Relaxed structures: Pm-3m KTaO3(110) on P21/c LaTaO4(100)

2 cells of KTaO3(110) on 1 of LaTaO4(100), with [1-10] along [010]; the film is strained by −1.2% and −2.1% in the plane and +1.1% along its normal. The learned potential PET-MAD placed the film on the substrate, for up to three pairs of terminations. DFT then relaxed up to 6 Å on each side of the interface, with the rest of the substrate held and the rest of the film rigid, and the same atoms of each slab alone.

The interface (14 K, 12 La, 90 O and 26 Ta atoms), relaxed in r2SCAN+rVV10:
142
Lattice="5.5612 0 0 0 7.7989 0 0 0 56" pbc="T T F"
O 0.044 1.826 6.817
O 2.738 5.723 6.818
O 2.841 1.549 7.133
O 5.502 5.449 7.133
La 4.105 3.585 7.43
La 4.237 7.484 7.437
Ta 1.314 1.712 8.244
Ta 1.468 5.61 8.246
O 1.811 3.674 8.339
O 0.972 7.573 8.335
O 5.115 2.254 9.266
O 3.227 6.155 9.268
O 2.341 1.475 9.977
O 0.441 5.376 9.978
O 4.637 0.027 10.867
Ta 4.073 1.917 10.886
O 3.706 3.927 10.869
Ta 4.27 5.817 10.887
O 5.506 2.197 12.148
O 2.836 6.096 12.148
La 1.271 0.104 12.196
La 1.509 4.004 12.196
O 2.873 1.884 12.489
O 5.469 5.783 12.489
O 0.092 0.253 14.24
O 2.689 4.153 14.24
La 4.052 2.033 14.533
La 4.29 5.932 14.533
O 0.056 3.839 14.582
O 2.725 7.739 14.582
Ta 1.301 0.177 15.845
Ta 1.479 4.077 15.845
O 1.86 2.111 15.851
O 0.921 6.011 15.851
O 5.09 0.714 16.695
O 3.252 4.613 16.695
O 0.471 3.814 17.501
O 2.31 7.713 17.501
O 3.702 2.416 18.346
O 4.64 6.316 18.346
Ta 4.082 0.451 18.351
Ta 4.26 4.35 18.351
O 5.506 0.688 19.614
O 2.836 4.587 19.614
La 1.509 2.494 19.663
La 1.271 6.394 19.663
O 2.873 0.375 19.956
O 5.469 4.274 19.956
O 2.689 2.643 21.707
O 0.092 6.543 21.707
La 4.052 0.524 22
O 0.056 2.33 22.049
La 4.29 4.423 22
O 2.725 6.23 22.049
O 1.857 0.604 23.341
Ta 1.488 2.595 23.308
O 0.915 4.499 23.328
Ta 1.299 6.49 23.309
O 3.243 3.069 24.181
O 5.12 6.967 24.212
O 2.332 6.163 24.928
O 0.472 2.314 24.966
O 3.743 0.856 25.82
Ta 4.254 2.783 25.89
O 4.591 4.755 25.857
Ta 4.084 6.692 25.904
La 1.471 0.918 26.887
La 1.288 4.826 26.864
O 2.726 2.984 27.022
O 5.529 6.884 27.142
O 5.414 2.687 27.447
O 2.815 6.64 27.352
O 1.895 0.996 29.337
O 1.722 4.79 29.299
K 3.683 2.945 29.472
K 3.624 6.77 29.73
O 0.643 6.808 30.792
Ta 0.967 0.963 30.921
O 0.571 2.89 30.868
Ta 0.923 4.843 30.941
O 4.871 0.905 32.098
O 4.828 4.891 32.059
O 2.202 0.951 32.27
O 2.193 4.848 32.262
Ta 3.731 0.948 33.618
Ta 3.717 4.851 33.623
K 0.903 2.893 33.673
O 3.659 2.901 33.667
K 0.897 6.805 33.663
O 3.628 6.797 33.697
O 5.082 0.949 35.021
O 5.088 4.849 35.008
O 2.273 0.957 35.055
O 2.275 4.841 35.051
Ta 0.922 0.95 36.469
O 0.922 2.899 36.469
K 3.703 2.899 36.469
Ta 0.922 4.849 36.469
O 0.922 6.799 36.469
K 3.703 6.799 36.469
O 2.313 0.95 37.892
O 5.093 0.95 37.892
O 2.313 4.849 37.892
O 5.093 4.849 37.892
Ta 3.703 0.95 39.316
K 0.922 2.899 39.316
O 3.703 2.899 39.316
Ta 3.703 4.849 39.316
K 0.922 6.799 39.316
O 3.703 6.799 39.316
O 2.313 0.95 40.739
O 5.093 0.95 40.739
O 2.313 4.849 40.739
O 5.093 4.849 40.739
Ta 0.922 0.95 42.163
O 0.922 2.899 42.163
K 3.703 2.899 42.163
Ta 0.922 4.849 42.163
O 0.922 6.799 42.163
K 3.703 6.799 42.163
O 2.313 0.95 43.586
O 5.093 0.95 43.586
O 2.313 4.849 43.586
O 5.093 4.849 43.586
Ta 3.757 0.954 45.014
K 0.923 2.9 44.966
O 3.673 2.901 44.964
Ta 3.757 4.853 45.014
K 0.923 6.799 44.966
O 3.673 6.8 44.964
O 2.196 0.949 46.338
O 2.196 4.849 46.338
O 4.861 0.949 46.571
O 4.861 4.849 46.571
Ta 1.023 0.951 47.748
Ta 1.023 4.851 47.748
O 0.654 2.901 47.873
O 0.654 6.8 47.873
K 3.655 2.9 48.499
K 3.655 6.799 48.499
O 2.093 0.949 49.192
O 2.093 4.848 49.192

The strained slab of Pm-3m KTaO3(110) alone (14 K, 42 O and 14 Ta atoms), relaxed in r2SCAN+rVV10:
70
Lattice="5.5612 0 0 0 7.7989 0 0 0 33.6" pbc="T T F"
O 2.074 0.935 6.928
O 2.078 4.867 6.929
K 3.663 2.9 6.991
K 3.599 6.801 7.93
O 0.564 2.902 8.177
O 0.631 6.801 8.253
Ta 1.002 0.967 8.374
Ta 1.004 4.836 8.374
O 4.857 0.949 9.572
O 4.86 4.855 9.575
O 2.173 0.966 9.785
O 2.175 4.837 9.784
Ta 3.737 0.958 11.115
Ta 3.737 4.846 11.115
O 3.633 6.801 11.132
K 0.899 2.902 11.156
O 3.651 2.902 11.178
K 0.898 6.801 11.15
O 5.091 0.945 12.51
O 5.091 4.859 12.51
O 2.284 0.949 12.553
O 2.284 4.854 12.553
Ta 0.933 0.952 13.964
O 0.933 2.902 13.964
K 3.714 2.902 13.964
Ta 0.933 4.852 13.964
O 0.933 6.801 13.964
K 3.714 6.801 13.964
O 2.323 0.952 15.388
O 5.104 0.952 15.388
O 2.323 4.852 15.388
O 5.104 4.852 15.388
Ta 3.714 0.952 16.811
K 0.933 2.902 16.811
O 3.714 2.902 16.811
Ta 3.714 4.852 16.811
K 0.933 6.801 16.811
O 3.714 6.801 16.811
O 2.323 0.952 18.234
O 5.104 0.952 18.234
O 2.323 4.852 18.234
O 5.104 4.852 18.234
Ta 0.933 0.952 19.658
O 0.933 2.902 19.658
K 3.714 2.902 19.658
Ta 0.933 4.852 19.658
O 0.933 6.801 19.658
K 3.714 6.801 19.658
O 2.323 0.952 21.081
O 5.104 0.952 21.081
O 2.323 4.852 21.081
O 5.104 4.852 21.081
Ta 3.767 0.957 22.509
K 0.933 2.902 22.461
O 3.683 2.903 22.459
Ta 3.767 4.856 22.509
K 0.933 6.802 22.461
O 3.683 6.803 22.459
O 2.207 0.952 23.833
O 2.207 4.851 23.833
O 4.871 0.952 24.066
O 4.871 4.852 24.066
Ta 1.034 0.954 25.243
Ta 1.034 4.854 25.243
O 0.664 2.904 25.368
O 0.664 6.803 25.368
K 3.665 2.902 25.994
K 3.665 6.802 25.994
O 2.104 0.951 26.687
O 2.104 4.851 26.687
